Relaxed crystal structures

Zr6Sb2N (C2/m), relaxed in r2SCAN:
{"group": "C2/m", "cell": {"a": 11.254, "b": 3.617, "c": 9.014, "beta": 90.9}, "sites": [["Zr", "4i", 0.0467, 0, 0.7542], ["Zr", "4i", 0.3675, 0, 0.5446], ["Zr", "4i", 0.3736, 0, 0.964], ["Sb", "4i", 0.244, 0, 0.2492], ["N", "2a", 0, 0, 0]]}

Zr6Sb2N (Amm2), relaxed in r2SCAN:
{"group": "Amm2", "cell": {"a": 3.477, "b": 13.433, "c": 7.937}, "sites": [["Zr", "2a", 0, 0, 0], ["Zr", "2b", 0.5, 0, 0.3448], ["Zr", "4d", 0, 0.1111, 0.6412], ["Zr", "4e", 0.5, 0.2025, 0.9757], ["Sb", "4d", 0, 0.1691, 0.2678], ["N", "2b", 0.5, 0, 0.6294]]}
